Relaxed surfaces of Lu2IrAl3 (P63/mmc)

Miller indices refer to the conventional cell with roughly a = 5.4 Å, c = 8.6 Å. A slab's termination, or an adsorbate's site, needn't be the most stable one. Unless it was free, the lattice is the bulk crystal's, which may come from another functional.

A (10-10) slab (18 Al, 6 Ir and 12 Lu atoms), relaxed in r2SCAN:
36
Lattice="5.3961 0 0 0 8.6105 0 0 0 27.7017" pbc="T T F"
Al 2.698 6.458 7.516
Lu 0 4.804 7.631
Lu 0 8.112 7.631
Al 1.352 2.153 8.453
Al 4.044 2.153 8.453
Ir 2.698 0.022 9.263
Ir 2.698 4.283 9.263
Al 1.365 6.458 9.863
Al 4.031 6.458 9.863
Lu 0 0.473 10.75
Lu 0 3.833 10.75
Al 2.698 2.153 10.75
Lu 2.698 4.791 12.268
Al 0 6.458 12.3
Lu 2.698 8.125 12.268
Al 1.333 2.153 13.099
Al 4.063 2.153 13.099
Ir 0 0 13.851
Ir 0 4.305 13.851
Al 1.333 6.458 14.602
Al 4.063 6.458 14.602
Lu 2.698 0.486 15.434
Al 0 2.153 15.402
Lu 2.698 3.82 15.434
Lu 0 4.778 16.952
Al 2.698 6.458 16.951
Lu 0 8.138 16.952
Al 1.365 2.153 17.839
Al 4.031 2.153 17.839
Ir 2.698 4.327 18.439
Ir 2.698 8.588 18.439
Al 1.352 6.458 19.249
Al 4.044 6.458 19.249
Lu 0 0.499 20.071
Lu 0 3.807 20.071
Al 2.698 2.153 20.186

A (21-30) slab (36 Al, 12 Ir and 24 Lu atoms), relaxed in r2SCAN:
72
Lattice="8.6105 0 0 0 14.2767 0 0 0 26.984" pbc="T T F"
Al 6.458 10.966 7.89
Al 2.153 9.316 8.136
Lu 4.786 13.346 8.606
Lu 8.13 13.346 8.606
Al 2.153 11.776 8.941
Al 6.458 1.512 9.262
Al 6.458 8.854 9.428
Ir 0.004 10.313 9.365
Ir 4.302 10.313 9.365
Lu 0.467 7.342 9.597
Lu 3.839 7.342 9.597
Al 2.153 14.249 9.785
Lu 4.781 3.88 10.147
Lu 8.134 3.88 10.147
Al 6.458 11.288 10.444
Al 2.153 2.455 10.59
Al 2.153 9.782 10.703
Ir 0.027 0.973 10.931
Ir 4.279 0.973 10.931
Al 6.458 6.548 10.887
Al 2.153 5.119 11.147
Al 6.458 13.829 11.169
Lu 0.469 12.245 11.569
Lu 3.837 12.245 11.569
Al 6.458 2.039 11.925
Lu 4.775 9.221 12.063
Lu 8.141 9.221 12.063
Al 2.153 7.615 12.246
Al 2.153 0.488 12.394
Ir 4.308 6.113 12.447
Ir 8.608 6.113 12.447
Al 6.458 4.601 12.734
Lu 0.48 3.042 13.14
Lu 3.825 3.042 13.14
Al 6.458 11.782 13.113
Al 2.153 10.222 13.377
Al 6.458 7.114 13.607
Lu 4.785 0.018 13.844
Lu 8.13 0.018 13.844
Al 2.153 5.554 13.871
Al 2.153 12.735 14.25
Ir 0.003 11.223 14.537
Ir 4.303 11.223 14.537
Al 6.458 2.571 14.59
Al 6.458 9.721 14.738
Lu 0.47 8.115 14.921
Lu 3.836 8.115 14.921
Al 2.153 1.02 15.059
Lu 4.774 5.091 15.415
Lu 8.142 5.091 15.415
Al 2.153 3.507 15.815
Al 6.458 12.217 15.837
Ir 4.332 2.087 16.053
Ir 8.584 2.087 16.053
Al 2.153 10.788 16.097
Al 6.458 7.554 16.281
Al 6.458 0.604 16.394
Al 2.153 6.048 16.54
Lu 0.476 13.456 16.837
Lu 3.829 13.456 16.837
Al 6.458 3.087 17.199
Lu 4.772 9.994 17.387
Lu 8.144 9.994 17.387
Ir 4.309 7.023 17.619
Ir 8.607 7.023 17.619
Al 2.153 8.482 17.556
Al 2.153 1.548 17.722
Al 6.458 5.56 18.043
Lu 0.481 3.99 18.378
Lu 3.824 3.99 18.378
Al 6.458 8.02 18.848
Al 2.153 6.37 19.094

A (11-20) slab (24 Al, 8 Ir and 16 Lu atoms), relaxed in r2SCAN:
48
Lattice="8.6105 0 0 0 9.3463 0 0 0 26.0036" pbc="T T F"
Al 2.153 3.873 7.818
Al 6.458 5.473 7.818
Lu 0.473 1.702 8.939
Lu 3.832 1.702 8.939
Lu 4.779 7.644 8.939
Lu 8.137 7.644 8.939
Al 6.458 3.196 9.057
Al 2.153 6.151 9.057
Ir 0 4.673 9.198
Ir 4.305 4.673 9.198
Al 6.458 0.718 10.118
Al 2.153 8.628 10.118
Al 2.153 3.901 10.434
Al 6.458 5.446 10.434
Ir 0 0 11.558
Ir 4.305 0 11.558
Al 2.153 1.525 11.618
Al 6.458 7.821 11.618
Lu 4.779 3.13 11.687
Lu 8.137 3.13 11.687
Lu 0.474 6.217 11.687
Lu 3.831 6.217 11.687
Al 6.458 0.792 12.874
Al 2.153 8.554 12.874
Al 2.153 3.881 13.129
Al 6.458 5.465 13.129
Lu 0.474 1.543 14.317
Lu 3.831 1.543 14.317
Lu 4.779 7.803 14.317
Lu 8.137 7.803 14.317
Al 6.458 3.148 14.386
Ir 0 4.673 14.446
Ir 4.305 4.673 14.446
Al 2.153 6.198 14.386
Al 6.458 0.773 15.57
Al 2.153 8.574 15.57
Al 2.153 3.955 15.886
Al 6.458 5.391 15.886
Ir 0 0 16.805
Ir 4.305 0 16.805
Al 2.153 1.477 16.947
Al 6.458 7.869 16.947
Lu 4.779 2.971 17.065
Lu 8.137 2.971 17.065
Lu 0.473 6.375 17.065
Lu 3.832 6.375 17.065
Al 6.458 0.8 18.186
Al 2.153 8.546 18.186

A (10-12) slab (24 Al, 8 Ir and 16 Lu atoms), relaxed in r2SCAN:
48
Lattice="5.3961 0 0 0 12.7081 0 0 0 27.5504" pbc="T T F"
Lu 0 3.184 7.779
Al 1.38 0.41 7.949
Al 4.016 0.41 7.949
Lu 2.698 10.14 8.337
Al 0 6.255 8.415
Ir 2.698 2.315 9.162
Ir 0 8.616 9.254
Al 0 11.305 9.484
Lu 2.698 7.153 9.57
Al 1.362 4.401 10.091
Al 4.034 4.401 10.091
Lu 0 1.547 10.492
Lu 2.698 12.458 10.709
Al 1.35 9.684 11.123
Al 4.046 9.684 11.123
Lu 0 6.822 11.46
Al 2.698 2.732 11.697
Ir 2.698 5.314 12.169
Ir 0 11.665 12.223
Al 2.698 7.892 12.686
Lu 0 3.851 12.901
Al 1.333 0.971 13.273
Al 4.063 0.971 13.273
Lu 2.698 10.844 13.597
Lu 0 9.056 13.953
Al 1.365 6.22 14.277
Al 4.031 6.22 14.277
Lu 2.698 3.34 14.649
Al 0 12.008 14.864
Ir 2.698 8.235 15.327
Ir 0 1.878 15.382
Al 0 4.46 15.853
Lu 2.698 0.37 16.09
Al 1.348 10.215 16.428
Al 4.048 10.215 16.428
Lu 0 7.442 16.841
Lu 2.698 5.645 17.059
Al 1.336 2.791 17.46
Al 4.06 2.791 17.46
Lu 0 0.039 17.98
Al 2.698 8.595 18.066
Ir 2.698 11.284 18.297
Ir 0 4.876 18.388
Al 2.698 0.937 19.136
Lu 0 9.76 19.213
Al 1.318 6.782 19.601
Al 4.078 6.782 19.601
Lu 2.698 4.007 19.772
